Relaxed point defects in SiGeAg2Li2Zn2O8 (P-4)

Each is one defect in a periodic cell, named by the atoms that it adds and removes. Nearby atoms may have rearranged, and its site needn't be the most stable one. Unless it was free, the lattice is the bulk crystal's, which may come from another functional.

Si in place of one O atom (Ag8Ge4Li8O31Si5Zn8, charge +2), loosely relaxed in r2SCAN:
64
Lattice="-9.7579 0 0 0 -9.7579 0 -4.8789 -4.8789 7.9245" pbc="T T T"
Si -9.715 -4.855 0.037
Si -4.881 -4.848 0.046
Ag -7.32 -7.305 0.064
Ag -7.227 -2.379 0.168
O -3.72 -8.94 0.652
O -8.786 -8.886 0.93
O -0.913 -1.016 0.891
O -5.82 -5.775 1.004
O -0.973 -5.709 1.014
O -8.766 -3.912 0.971
O -3.94 -3.89 0.987
O -5.807 -0.85 1.113
Li -4.724 -7.372 1.196
Zn -2.324 -4.534 1.701
Zn -2.409 -9.876 1.811
Li -9.725 -7.377 1.838
Zn -7.297 -4.85 1.931
Zn -7.306 -9.63 2.007
Li -4.879 -2.467 2.028
Li -9.693 -2.387 1.953
O -6.079 -8.147 2.64
O -11.171 -8.386 2.686
O -8.362 -6.35 2.679
O -3.409 -11.186 2.877
O -8.23 -11.129 2.921
O -3.75 -6.825 2.894
O -11.155 -3.414 2.944
O -6.319 -3.535 3.075
Si -5.136 -7.344 3.647
Ge -12.102 -7.499 3.869
Ge -7.316 -12.168 4.03
Ag -9.746 -9.722 4.047
Ag -9.685 -4.807 3.975
Ge -2.475 -2.457 3.988
Ag -4.802 -9.825 4.1
Ge -7.807 -6.535 4.364
Ag -5.532 -5.149 4.67
O -11.222 -6.323 4.836
O -8.349 -8.135 5.008
O -3.543 -3.488 4.965
O -11.225 -11.227 5.066
O -6.293 -11.183 5.107
O -3.177 -8.51 5.076
O -8.379 -3.315 5.138
Li -12.215 -4.887 5.923
Zn -4.835 -12.2 6.025
Li -7.329 -9.664 5.951
Zn -9.977 -7.419 5.973
Zn -9.836 -12.15 6.075
Li -12.13 -9.881 6.132
Zn -4.633 -7.458 6.064
Li -7.647 -4.557 6.452
O -5.755 -13.797 6.867
O -9.032 -5.994 6.919
O -13.634 -5.898 6.93
O -10.725 -13.704 6.986
O -13.725 -10.739 7.014
O -8.841 -10.706 7.03
O -10.735 -8.834 7.016
O -5.745 -8.775 6.973
Ag -7.317 -7.257 7.651
Ag -7.132 -12.088 7.853
Si -14.581 -4.957 7.894
Si -9.81 -4.949 7.905

Si in place of one O atom (Ag8Ge4Li8O31Si5Zn8, charge +4), loosely relaxed in r2SCAN:
64
Lattice="-9.7579 0 0 0 -9.7579 0 -4.8789 -4.8789 7.9245" pbc="T T T"
Ag -7.127 -2.498 0.02
Si -9.76 -0.018 0.026
Si -4.917 -0.045 0.05
Ag -7.36 -7.351 0.122
Si -9.751 -4.919 0.064
O -3.797 -8.889 0.835
O -5.898 -5.696 0.86
O -8.811 -3.878 0.919
O -3.964 -3.908 0.856
O -0.946 -0.98 0.941
O -8.83 -8.865 1.021
Li -4.777 -7.265 1.071
O -0.952 -5.795 1.063
O -5.829 -0.901 1.123
Zn -2.472 -4.74 1.741
Zn -7.499 -10.016 1.807
Zn -2.44 -9.872 1.893
Li -9.696 -7.351 1.914
Zn -7.286 -4.725 1.861
Li -9.821 -2.467 1.996
Li -4.867 -2.549 1.998
O -3.464 -6.421 2.749
O -8.249 -6.257 2.733
O -3.447 -11.225 2.875
O -11.142 -8.446 2.862
O -11.278 -3.532 2.904
O -8.377 -11.23 3.007
O -5.907 -7.849 2.96
O -6.325 -3.508 3.066
Ag -5.158 -9.995 3.689
Si -4.736 -6.965 3.674
Ge -11.969 -7.314 3.856
Ag -9.673 -4.821 3.908
Ge -7.251 -6.935 4
Ge -2.547 -2.548 3.962
Ge -7.357 -12.224 4.072
Ag -9.723 -9.783 4.203
O -3.793 -7.904 4.696
Ag -5.529 -5.037 4.714
O -8.1 -8.111 4.983
O -11.17 -6.316 5.01
O -3.644 -3.565 4.955
O -11.294 -11.343 5.058
O -6.347 -11.219 5.139
O -8.344 -3.45 5.174
Zn -9.691 -7.319 5.92
Zn -9.855 -12.258 6.001
Zn -4.834 -12.147 6.008
Li -7.275 -9.723 5.979
Li -12.193 -4.833 6.003
Li -12.123 -10.044 6.155
Zn -4.653 -7.443 6.55
Li -7.623 -4.595 6.503
O -10.67 -8.806 6.761
O -5.77 -13.769 6.88
O -8.879 -10.769 6.943
O -13.71 -10.739 7.021
O -5.792 -8.863 6.974
O -8.941 -5.906 6.988
O -13.613 -5.824 7.039
O -10.733 -13.696 7.067
Ag -7.173 -12.088 7.809
Si -9.78 -9.714 7.814
Ag -7.31 -7.293 7.809

Si in place of one O atom (Ag8Ge4Li8O31Si5Zn8, charge -2), loosely relaxed in r2SCAN:
64
Lattice="-9.7579 0 0 0 -9.7579 0 -4.8789 -4.8789 7.9245" pbc="T T T"
Si -5.033 -0.028 0.043
Ag -2.493 -7.113 0.111
Si -9.724 -9.778 0.154
Ag -7.407 -7.342 0.188
O -3.884 -8.908 0.832
O -5.743 -5.713 0.942
O -8.749 -3.963 0.916
O -3.807 -3.842 0.86
O -0.884 -5.771 1.005
O -0.937 -1.006 1.046
O -5.876 -0.944 1.08
O -8.81 -8.93 1.198
Li -9.817 -7.385 1.842
Zn -2.472 -9.844 1.881
Li -4.892 -7.299 1.858
Zn -7.278 -4.884 1.939
Zn -2.365 -4.766 1.85
Li -9.723 -2.525 1.93
Li -4.863 -2.432 1.905
Zn -7.365 -9.895 2.064
O -8.326 -6.452 2.531
O -11.268 -8.357 2.749
O -6.314 -8.384 2.712
O -3.327 -6.32 2.67
O -6.315 -3.431 2.849
O -3.439 -11.222 2.902
O -8.328 -11.336 2.952
O -11.155 -3.477 2.966
Ge -7.328 -7.334 3.792
Ge -2.422 -7.31 3.849
Ag -9.889 -9.872 3.876
Ag -4.76 -5.057 3.942
Ag -4.934 -9.705 3.996
Ag -9.431 -4.991 3.971
Ge -7.307 -2.552 4.036
Ge -12.202 -2.466 3.981
O -8.425 -8.452 4.758
O -11.168 -6.309 4.902
O -3.32 -8.34 4.998
O -6.269 -11.301 5.071
O -11.267 -11.207 5.092
O -3.439 -3.457 5.053
O -8.435 -3.311 5.194
Si -6.474 -5.884 5.251
Zn -9.697 -7.364 5.816
Li -7.296 -9.751 5.902
Zn -4.803 -7.335 5.889
Li -12.168 -9.759 6.029
Li -12.219 -4.891 6.011
Zn -4.861 -12.288 6.057
Zn -9.876 -12.125 6.11
Li -7.7 -4.402 6.644
O -8.822 -10.646 6.912
O -5.73 -8.949 6.876
O -10.638 -8.753 6.918
O -9.144 -5.869 6.932
O -13.646 -10.782 6.971
O -10.802 -13.619 7.07
O -13.609 -5.75 7.107
O -5.764 -13.547 7.281
Ag -7.181 -7.135 7.442
Ag -12.174 -7.327 7.824
Si -14.57 -9.8 7.904
Si -9.695 -9.665 7.896

Si in place of one O atom (Ag8Ge4Li8O31Si5Zn8, charge +3, atomic moments summing to 0.8 μB), loosely relaxed in r2SCAN:
64
Lattice="-9.7579 0 0 0 -9.7579 0 -4.8789 -4.8789 7.9245" pbc="T T T"
Si -9.741 -9.776 0.049
Si -9.756 -4.855 0.023
Ag -7.176 -2.513 0.037
Ag -7.388 -7.322 0.081
Si -4.928 -0.049 0.058
O -3.838 -8.894 0.881
O -5.886 -5.722 0.868
O -3.963 -3.917 0.902
O -0.945 -0.988 0.939
O -8.811 -8.861 1.034
O -0.992 -5.748 0.972
O -8.821 -3.888 0.954
O -5.84 -0.9 1.133
Li -4.899 -7.326 1.245
Zn -7.5 -10.002 1.841
Li -9.709 -7.333 1.822
Zn -2.48 -4.768 1.811
Zn -2.444 -9.885 1.888
Zn -7.297 -4.781 1.872
Li -4.871 -2.564 2.025
Li -9.815 -2.483 1.987
O -8.27 -6.358 2.618
O -11.09 -8.439 2.745
O -3.425 -6.45 2.777
O -3.445 -11.221 2.9
O -11.258 -3.536 2.944
O -8.361 -11.284 2.976
O -5.877 -7.768 3.063
O -6.328 -3.556 3.09
Ag -5.224 -9.953 3.64
Ge -11.9 -7.355 3.805
Si -4.669 -6.948 3.78
Ag -9.596 -4.871 3.871
Ge -2.515 -2.518 3.987
Ge -7.36 -12.252 4.077
Ge -7.368 -6.861 4.065
Ag -9.725 -9.789 4.159
O -3.665 -8.05 4.62
Ag -5.492 -5.034 4.768
O -8.181 -8.213 4.914
O -11.12 -6.348 4.971
O -3.578 -3.503 5.022
O -11.258 -11.284 5.057
O -6.34 -11.229 5.117
O -8.379 -3.431 5.188
Zn -9.677 -7.359 5.93
Zn -9.855 -12.219 6.049
Zn -4.839 -12.132 6.027
Li -7.28 -9.71 5.951
Li -12.185 -4.848 5.996
Li -12.146 -9.942 6.095
Zn -4.746 -7.293 6.353
Li -7.615 -4.662 6.416
O -10.678 -8.792 6.823
O -5.759 -13.748 6.927
O -8.86 -10.721 6.932
O -5.763 -8.774 6.925
O -13.712 -10.678 6.983
O -8.949 -5.918 7.009
O -10.735 -13.697 7.068
O -13.573 -5.823 7.095
Ag -7.247 -12.131 7.846
Si -9.774 -9.717 7.844
Ag -7.326 -7.319 7.808

Si in place of one O atom (Ag8Ge4Li8O31Si5Zn8, charge +1, atomic moments summing to 0.7 μB), loosely relaxed in r2SCAN:
64
Lattice="-9.7579 0 0 0 -9.7579 0 -4.8789 -4.8789 7.9245" pbc="T T T"
Si -4.852 -4.827 0.047
Ag -7.299 -7.316 0.078
Si -9.719 -4.872 0.091
Ag -7.253 -2.387 0.103
O -3.727 -8.935 0.644
O -8.79 -8.926 0.889
O -0.935 -1.017 0.901
O -5.808 -5.746 0.984
O -8.769 -3.913 1.006
O -3.913 -3.891 1.012
O -0.964 -5.741 1.073
O -5.828 -0.871 1.094
Li -4.691 -7.345 1.187
Zn -2.426 -9.861 1.823
Zn -2.345 -4.605 1.768
Li -9.71 -7.415 1.859
Zn -7.276 -4.85 1.949
Zn -7.303 -9.623 2.013
Li -9.703 -2.377 1.959
Li -4.89 -2.445 2.016
O -6.076 -8.122 2.452
O -8.314 -6.383 2.641
O -11.19 -8.386 2.707
O -3.428 -11.169 2.898
O -8.25 -11.097 2.942
O -3.763 -6.816 2.925
O -11.179 -3.395 2.94
O -6.328 -3.467 3.028
Si -5.226 -7.376 3.601
Ge -12.134 -7.507 3.902
Ag -9.696 -4.788 3.941
Ge -2.485 -12.198 3.998
Ge -7.316 -12.142 4.031
Ag -4.825 -9.785 4.111
Ag -9.733 -9.672 4.081
Ge -7.81 -6.466 4.365
Ag -5.533 -5.143 4.612
O -11.231 -6.302 4.822
O -8.27 -8.123 5.001
O -3.543 -3.481 4.974
O -11.222 -11.226 5.077
O -6.281 -11.196 5.13
O -8.369 -3.287 5.144
O -12.837 -8.518 5.167
Li -7.287 -9.649 5.947
Zn -9.94 -7.393 5.916
Li -12.235 -4.914 5.921
Zn -4.828 -12.203 6.048
Zn -4.678 -7.566 5.986
Zn -9.83 -12.149 6.079
Li -12.098 -9.896 6.186
Li -7.664 -4.574 6.43
O -5.774 -13.809 6.861
O -13.707 -5.958 6.882
O -9.032 -6 6.944
O -10.727 -13.714 6.974
O -8.817 -10.702 7.041
O -10.673 -8.797 7.009
O -5.769 -8.809 7.04
O -13.723 -10.751 7.064
Ag -7.325 -7.265 7.656
Ag -7.107 -12.089 7.829
Si -9.82 -4.952 7.911
Si -4.846 -4.992 7.868

Si in place of one O atom (Ag8Ge4Li8O31Si5Zn8, charge -1, atomic moments summing to 0.7 μB), loosely relaxed in r2SCAN:
64
Lattice="-9.7579 0 0 0 -9.7579 0 -4.8789 -4.8789 7.9245" pbc="T T T"
Si -9.73 -9.784 0.112
Ag -7.396 -7.329 0.145
Ag -2.494 -7.121 0.13
Si -5 -0.059 0.051
O -3.862 -8.922 0.834
O -8.758 -3.928 0.929
O -3.824 -3.856 0.884
O -5.763 -5.714 0.964
O -0.91 -5.729 0.97
O -0.956 -1.011 0.991
O -8.803 -8.937 1.146
O -5.85 -0.974 1.086
Li -9.82 -7.376 1.782
Zn -2.457 -9.855 1.892
Li -4.891 -7.316 1.851
Zn -7.306 -4.872 1.918
Zn -2.38 -4.77 1.875
Li -9.74 -2.508 1.938
Li -4.861 -2.455 1.947
Zn -7.361 -9.902 2.014
O -8.344 -6.448 2.517
O -11.243 -8.35 2.733
O -6.33 -8.396 2.701
O -3.348 -6.321 2.704
O -8.307 -11.336 2.937
O -3.433 -11.22 2.918
O -11.161 -3.481 2.982
O -6.31 -3.507 2.954
Ge -7.367 -7.359 3.755
Ge -2.398 -7.316 3.84
Ag -9.883 -9.879 3.852
Ag -4.921 -9.688 3.983
Ag -9.439 -4.975 3.961
Ag -4.761 -5.044 3.978
Ge -12.201 -2.465 3.998
Ge -7.312 -2.528 4.056
O -8.424 -8.444 4.785
O -11.157 -6.307 4.899
O -3.3 -8.339 4.987
O -6.269 -11.271 5.076
O -11.25 -11.215 5.103
O -3.457 -3.448 5.067
O -8.422 -3.316 5.202
Si -6.515 -5.927 5.258
Zn -9.736 -7.375 5.825
Li -7.303 -9.752 5.911
Zn -4.735 -7.287 5.857
Li -12.161 -9.756 6.023
Li -12.195 -4.889 6.006
Zn -4.856 -12.24 6.075
Zn -9.872 -12.145 6.128
Li -7.686 -4.383 6.649
O -8.832 -10.659 6.931
O -10.646 -8.761 6.931
O -5.725 -8.836 6.881
O -13.666 -10.724 6.964
O -9.081 -5.912 6.956
O -10.777 -13.667 7.068
O -13.622 -5.776 7.068
O -5.762 -13.55 7.235
Ag -7.236 -7.199 7.463
Ag -12.162 -7.322 7.839
Si -14.583 -9.741 7.899
Si -9.707 -9.677 7.91

Si in place of one Li atom (Ag8Ge4Li7O32Si5Zn8, charge +3), loosely relaxed in r2SCAN:
64
Lattice="-9.7579 0 0 0 -9.7579 0 -4.8789 -4.8789 7.9245" pbc="T T T"
Si -0.119 -9.679 0.012
Si -9.639 -4.955 0.012
O -3.931 -3.915 0.905
O -5.822 -0.969 0.897
O -3.935 -8.851 0.995
O -9.09 -8.546 1.041
O -0.676 -6.083 1.044
O -5.822 -5.788 0.993
O -8.778 -4.037 1.041
O -0.978 -0.842 1.041
Zn -2.558 -9.882 1.844
Zn -7.203 -4.766 1.849
Si -9.757 -7.314 1.931
Li -4.875 -7.318 1.891
Li -9.754 -2.439 1.898
Li -4.875 -2.443 1.903
Zn -7.153 -9.871 1.983
Zn -2.589 -4.773 1.98
O -8.277 -11.185 2.819
O -6.381 -8.31 2.792
O -10.961 -8.026 2.813
O -8.553 -6.602 2.812
O -3.374 -6.327 2.795
O -11.233 -3.451 2.82
O -3.467 -11.194 2.924
O -6.293 -3.447 2.921
Ge -7.308 -12.178 3.95
Ge -2.449 -2.464 3.95
Ag -4.891 -9.705 4.025
Ge -7.351 -7.439 3.974
Ge -12.165 -7.197 3.977
Ag -4.862 -4.93 4.023
Ag -9.748 -9.848 4.055
Ag -9.768 -4.792 4.069
O -11.194 -11.236 5.016
O -6.32 -11.181 5.036
O -3.402 -8.242 4.997
O -6.353 -6.397 4.99
O -3.435 -3.457 5.043
O -8.322 -3.398 5.02
O -8.361 -8.36 5.079
O -11.156 -6.279 5.082
Zn -4.879 -12.198 5.923
Li -12.166 -9.757 5.95
Li -7.341 -4.881 5.943
Zn -9.758 -12.194 5.991
Li -7.314 -9.789 6.061
Zn -9.756 -7.317 6.082
Zn -4.878 -7.315 6.063
Li -12.196 -4.846 6.064
O -5.867 -13.642 6.918
O -13.651 -10.751 6.918
O -10.709 -8.813 6.947
O -8.801 -5.816 6.939
O -10.656 -13.675 6.958
O -8.856 -10.714 6.956
O -5.766 -8.885 7.076
O -13.748 -5.744 7.075
Ag -12.1 -12.185 7.779
Ag -7.421 -12.214 7.778
Ag -12.245 -7.338 7.85
Ag -7.278 -7.3 7.843
Si -9.771 -9.751 7.911
Si -9.74 -4.884 7.907

Si in place of one Ag atom (Ag7Ge4Li8O32Si5Zn8, charge +3), loosely relaxed in r2SCAN:
64
Lattice="-9.7579 0 0 0 -9.7579 0 -4.8789 -4.8789 7.9245" pbc="T T T"
Ag -2.337 -7.393 0.013
Ag -2.522 -2.545 0
Ag -7.427 -2.36 0.007
Si -4.883 -4.879 0.233
O -8.82 -8.842 0.761
O -0.945 -0.913 0.758
O -3.91 -8.836 0.951
O -0.957 -5.805 0.958
O -8.808 -3.945 0.957
O -5.852 -0.92 0.95
O -5.846 -5.79 1.204
O -3.926 -3.97 1.211
Zn -2.398 -9.803 1.691
Zn -7.363 -9.71 1.688
Li -9.69 -7.318 1.722
Li -9.823 -2.43 1.725
Li -4.847 -7.389 1.998
Zn -7.406 -4.854 2.008
Zn -2.358 -4.9 2.012
Li -4.916 -2.365 2.001
O -8.402 -6.402 2.84
O -11.122 -3.345 2.836
O -3.331 -11.043 2.871
O -6.436 -8.465 2.866
O -3.201 -6.51 2.876
O -6.564 -3.244 2.874
O -8.664 -10.768 3.17
O -10.857 -8.745 3.173
Ge -12.055 -12.041 3.876
Ge -7.469 -7.47 3.875
Ag -9.769 -4.876 3.934
Ge -7.473 -12.055 4.044
Si -9.763 -9.761 3.955
Ag -4.885 -9.754 3.998
Ge -12.052 -7.461 4.045
Ag -4.878 -4.876 3.952
O -8.757 -8.665 4.749
O -10.769 -10.851 4.755
O -6.512 -6.557 5.035
O -3.248 -3.195 5.043
O -6.412 -11.116 5.08
O -3.355 -8.397 5.084
O -11.051 -6.432 5.052
O -8.469 -3.33 5.052
Zn -4.861 -12.114 5.908
Zn -4.907 -7.397 5.912
Li -7.386 -4.916 5.919
Li -12.129 -4.844 5.919
Zn -9.711 -12.154 6.229
Li -7.323 -9.821 6.194
Li -12.194 -9.691 6.196
Zn -9.804 -7.362 6.228
O -5.793 -13.673 6.716
O -13.73 -5.835 6.713
O -10.68 -13.665 6.966
O -13.714 -10.708 6.96
O -5.815 -8.798 6.963
O -8.837 -5.849 6.967
O -8.848 -10.695 7.158
O -10.674 -8.815 7.16
Si -4.882 -4.876 7.688
Ag -12.125 -12.093 7.901
Si -4.883 -9.753 7.921
Si -9.758 -4.878 7.92

Si in place of one Zn atom (Ag8Ge4Li8O32Si5Zn7, charge +2), loosely relaxed in r2SCAN:
64
Lattice="-9.7579 0 0 0 -9.7579 0 -4.8789 -4.8789 7.9245" pbc="T T T"
Ag -7.305 -7.325 0.002
Ag -7.41 -2.383 0.138
Ag -2.361 -2.448 0.148
O -3.893 -8.938 0.794
O -5.884 -5.652 0.804
O -8.838 -3.918 0.942
O -0.929 -0.909 0.939
O -8.788 -8.824 0.961
O -0.979 -5.763 0.962
O -3.876 -3.932 0.996
O -5.9 -0.899 0.996
Zn -2.451 -9.784 1.85
Li -9.764 -7.289 1.845
Li -4.887 -7.288 1.902
Zn -7.327 -4.805 1.865
Li -9.761 -2.414 1.934
Zn -7.357 -9.722 1.971
Zn -2.409 -4.866 1.969
Li -4.884 -2.414 1.984
O -11.226 -8.351 2.825
O -8.316 -6.233 2.839
O -8.305 -11.184 2.916
O -3.423 -11.147 2.889
O -11.224 -3.393 2.907
O -6.352 -3.433 2.888
O -6.411 -8.295 2.984
O -3.361 -6.282 2.99
Ag -9.794 -9.8 3.852
Ag -9.752 -4.78 3.87
Ge -7.317 -12.193 3.996
Ge -12.213 -12.147 3.992
Ag -4.865 -9.72 3.976
Ge -12.172 -7.405 3.969
Ge -7.362 -7.184 3.971
Ag -4.909 -4.859 3.974
O -6.306 -11.192 5.049
O -3.467 -3.388 5.047
O -11.209 -11.174 5.095
O -3.403 -8.283 5.126
O -8.571 -8.004 5.099
O -10.941 -6.602 5.084
O -6.366 -6.303 5.121
O -8.318 -3.413 5.1
Zn -9.767 -12.175 6.016
Zn -4.884 -12.166 6.023
Li -12.281 -9.808 6.021
Li -7.252 -9.799 6.027
Si -9.762 -7.302 5.987
Zn -4.887 -7.293 6.029
Li -12.283 -4.778 6.026
Li -7.224 -4.77 6.007
O -10.7 -13.726 6.878
O -8.833 -10.628 6.886
O -5.817 -8.792 6.916
O -10.424 -8.513 6.885
O -9.112 -6.092 6.889
O -13.713 -5.793 6.911
O -5.796 -13.636 6.977
O -13.726 -10.702 6.977
Si -14.619 -14.607 7.904
Ag -7.34 -12.143 7.92
Si -9.672 -9.665 7.889
Si -4.904 -9.735 7.905
Si -9.859 -4.93 7.882

Ge in place of one O atom (Ag8Ge5Li8O31Si4Zn8, charge +2), loosely relaxed in r2SCAN:
64
Lattice="-9.7579 0 0 0 -9.7579 0 -4.8789 -4.8789 7.9245" pbc="T T T"
Ag -7.328 -7.339 0.032
Si -4.866 -4.898 0.01
Si -9.756 -0.133 0.036
Si -4.945 -9.718 0.101
Ag -2.448 -7.365 0.063
Ag -7.017 -2.509 0.261
O -8.85 -3.985 0.799
O -8.989 -8.743 0.88
O -0.99 -5.878 0.859
O -3.889 -8.807 0.966
O -5.837 -5.807 0.981
O -3.935 -3.98 1.028
O -1.046 -0.952 0.958
O -5.906 -0.742 1.16
Zn -7.445 -4.938 1.795
Li -4.926 -7.354 1.929
Li -9.83 -7.326 1.889
Zn -2.323 -4.873 1.851
Li -9.771 -2.454 1.881
Li -4.83 -2.251 1.882
Zn -2.454 -9.774 1.989
Zn -7.463 -9.575 2.007
O -11.213 -8.308 2.847
O -8.465 -6.289 2.772
O -6.457 -3.481 2.836
O -11.206 -3.429 2.818
O -8.339 -11.161 2.852
O -3.453 -11.178 2.93
O -6.444 -8.156 2.949
O -3.391 -6.313 2.85
Ag -4.761 -4.68 3.237
Ag -4.999 -9.671 3.929
Ge -2.427 -2.459 3.939
Ge -7.398 -2.432 3.947
Ag -9.738 -9.681 4.03
Ge -12.182 -7.337 3.961
Ge -7.419 -7.058 4.007
Ag -9.826 -4.89 3.974
O -6.327 -11.295 5.036
O -11.171 -11.242 5.011
O -3.309 -8.468 5.007
O -3.44 -3.513 4.974
O -8.413 -3.397 5.035
O -8.337 -8.165 5.084
O -11.252 -6.331 5.082
Ge -5.519 -5.849 5.222
Zn -4.851 -12.257 5.855
Li -7.338 -9.75 5.922
Zn -9.795 -12.162 6.049
Li -12.125 -9.873 5.985
Zn -9.836 -7.311 6.031
Li -12.151 -4.88 6.054
Li -7.757 -4.669 6.245
Zn -4.303 -7.619 6.406
O -5.761 -4.438 6.583
O -5.779 -8.866 6.847
O -13.74 -10.829 6.882
O -10.68 -13.663 6.994
O -8.812 -10.705 6.968
O -10.676 -8.841 6.969
O -8.955 -5.9 7.121
O -13.496 -5.975 7.304
Ag -7.278 -7.372 7.73
Si -4.906 -9.865 7.82

Ge in place of one O atom (Ag8Ge5Li8O31Si4Zn8, charge +4), loosely relaxed in r2SCAN:
64
Lattice="-9.7579 0 0 0 -9.7579 0 -4.8789 -4.8789 7.9245" pbc="T T T"
Si -9.675 -4.863 0.029
Si -9.719 -0.061 0.027
Si -4.908 -0.11 0.022
Ag -7.372 -7.285 0.138
Si -4.841 -4.904 0.127
Ag -7.194 -2.42 0.077
Li -4.666 -7.44 0.476
O -3.691 -9.001 0.713
O -3.873 -3.886 0.922
O -0.916 -1.009 0.942
O -8.82 -8.859 1.002
O -0.877 -5.75 1.007
O -8.748 -3.89 0.958
O -5.816 -0.891 1.129
O -5.684 -5.827 1.329
Zn -2.325 -4.683 1.773
Zn -2.404 -9.897 1.899
Zn -7.345 -9.757 1.948
Li -9.75 -7.348 1.942
Li -4.874 -2.493 2.012
Li -9.729 -2.422 1.994
Zn -7.428 -4.741 2.073
O -3.315 -6.33 2.513
O -3.449 -11.219 2.888
O -11.206 -8.44 2.882
O -6.257 -8.008 2.871
O -8.392 -6.242 2.923
O -11.179 -3.448 2.93
O -8.258 -11.143 3
Ge -5.05 -6.575 3.008
O -6.306 -3.501 3.071
Ge -2.406 -7.31 3.789
Ag -5.012 -9.886 3.854
Ge -2.527 -2.523 3.96
Ge -7.301 -12.182 4.078
Ag -9.757 -9.785 4.063
Ge -7.358 -7.07 4.082
Ag -9.843 -4.871 4.108
O -4.052 -7.781 4.379
Ag -5.561 -5.085 4.808
O -3.582 -3.565 4.964
O -11.286 -11.293 5.053
O -8.216 -8.228 5.091
O -11.32 -6.483 5.07
O -6.3 -11.213 5.184
O -8.32 -3.415 5.153
Zn -9.846 -12.24 5.888
Zn -4.781 -12.161 6.008
Li -7.21 -9.714 6.017
Zn -9.884 -7.504 6.007
Li -12.196 -4.867 6.019
Li -12.066 -10.028 6.174
Zn -4.64 -7.397 6.222
Li -7.674 -4.583 6.538
O -5.746 -13.828 6.853
O -5.697 -8.797 6.941
O -9.046 -5.984 6.885
O -13.639 -10.713 6.999
O -13.611 -5.856 6.999
O -10.68 -13.614 7.14
O -10.742 -8.972 7.073
O -8.955 -10.933 7.184
Ag -7.287 -7.242 7.71
Ag -6.998 -12.105 7.808

Ge in place of one O atom (Ag8Ge5Li8O31Si4Zn8, charge -2), loosely relaxed in r2SCAN:
64
Lattice="-9.7579 0 0 0 -9.7579 0 -4.8789 -4.8789 7.9245" pbc="T T T"
Si -5.024 -0.056 0.017
Ag -2.463 -7.103 0.082
Si -9.694 -9.795 0.155
Ag -7.399 -7.353 0.177
O -3.846 -8.934 0.767
O -5.74 -5.73 0.928
O -8.725 -3.961 0.903
O -3.812 -3.861 0.857
O -0.863 -5.76 0.979
O -0.913 -1.026 1.034
O -5.847 -0.951 1.086
O -8.77 -8.96 1.199
Li -9.801 -7.405 1.807
Li -4.873 -7.321 1.82
Zn -2.342 -4.769 1.831
Zn -2.457 -9.867 1.852
Zn -7.267 -4.894 1.934
Li -9.702 -2.533 1.925
Li -4.852 -2.448 1.911
Zn -7.335 -9.914 2.082
O -8.32 -6.468 2.508
O -3.287 -6.35 2.61
O -11.247 -8.383 2.724
O -6.283 -8.394 2.702
O -3.429 -11.231 2.886
O -6.303 -3.449 2.858
O -8.308 -11.354 2.957
O -11.143 -3.482 2.953
Ge -7.317 -7.348 3.764
Ge -2.405 -7.331 3.815
Ag -9.879 -9.892 3.862
Ag -4.697 -5.099 3.872
Ag -9.432 -4.986 3.944
Ag -4.923 -9.725 4.009
Ge -7.295 -2.573 4.048
Ge -12.196 -2.474 3.968
O -8.402 -8.47 4.735
O -11.151 -6.323 4.863
O -3.311 -8.342 4.97
O -3.429 -3.469 5.037
O -6.259 -11.317 5.082
O -11.264 -11.215 5.081
O -8.434 -3.318 5.205
Ge -6.518 -5.832 5.298
Zn -9.694 -7.395 5.785
Li -7.281 -9.752 5.88
Zn -4.767 -7.297 5.889
Li -12.162 -9.759 6.004
Li -12.201 -4.91 5.984
Zn -4.835 -12.3 6.056
Zn -9.882 -12.137 6.1
Li -7.719 -4.396 6.688
O -8.817 -10.659 6.9
O -5.693 -8.926 6.852
O -10.634 -8.772 6.899
O -9.154 -5.911 6.908
O -13.624 -10.78 6.955
O -10.801 -13.644 7.058
O -13.59 -5.772 7.097
O -5.722 -13.542 7.304
Ag -7.218 -7.211 7.515
Ag -12.133 -7.331 7.845
Si -14.546 -9.79 7.881
Si -9.694 -9.682 7.88

Ge in place of one O atom (Ag8Ge5Li8O31Si4Zn8, charge +1, atomic moments summing to 0.8 μB), loosely relaxed in r2SCAN:
64
Lattice="-9.7579 0 0 0 -9.7579 0 -4.8789 -4.8789 7.9245" pbc="T T T"
Ag -7.316 -7.344 0.049
Si -4.85 -4.912 0.019
Si -9.744 -0.131 0.041
Si -4.947 -9.709 0.082
Ag -2.425 -7.373 0.054
Ag -7.076 -2.527 0.194
O -8.98 -8.749 0.906
O -0.984 -5.904 0.905
O -8.854 -4.026 0.856
O -3.886 -8.812 0.953
O -5.817 -5.818 0.99
O -3.91 -3.979 1.006
O -1.027 -0.964 0.968
O -5.916 -0.731 1.129
Zn -7.411 -4.95 1.842
Li -9.829 -7.348 1.915
Zn -2.337 -4.895 1.888
Li -9.768 -2.462 1.873
Li -4.864 -2.253 1.852
Zn -2.454 -9.783 1.967
Zn -7.451 -9.564 2.005
Li -4.912 -7.331 1.962
O -6.488 -3.369 2.686
O -3.365 -6.365 2.812
O -8.448 -6.32 2.787
O -11.207 -3.428 2.831
O -3.456 -11.186 2.917
O -8.372 -11.114 2.86
O -11.209 -8.352 2.864
O -6.433 -8.168 2.983
Ag -4.726 -4.573 3.288
Ag -4.979 -9.677 3.939
Ge -12.182 -2.444 3.947
Ge -7.39 -2.412 3.889
Ge -12.189 -7.359 3.954
Ge -7.416 -7.076 4.049
Ag -9.811 -4.903 3.952
Ag -9.73 -9.667 4.059
O -6.316 -11.306 5.008
O -11.167 -11.219 5.011
O -3.31 -8.462 5.036
O -3.401 -3.477 5.018
O -8.398 -3.385 4.988
O -8.342 -8.189 5.118
O -11.241 -6.343 5.061
Ge -5.566 -5.786 5.131
Zn -4.881 -12.3 5.89
Li -7.325 -9.766 5.936
Zn -9.78 -12.155 6.016
Li -12.142 -9.866 6.015
Zn -9.849 -7.322 6.043
Li -12.161 -4.898 6.05
Li -7.755 -4.653 6.226
Zn -4.471 -7.566 6.305
O -5.768 -4.38 6.649
O -13.748 -10.86 6.91
O -5.792 -8.921 6.886
O -10.669 -13.649 6.969
O -8.803 -10.725 6.971
O -10.669 -8.863 6.978
O -8.958 -5.888 7.098
O -13.488 -5.957 7.291
Ag -7.267 -7.359 7.714
Si -4.898 -9.89 7.861
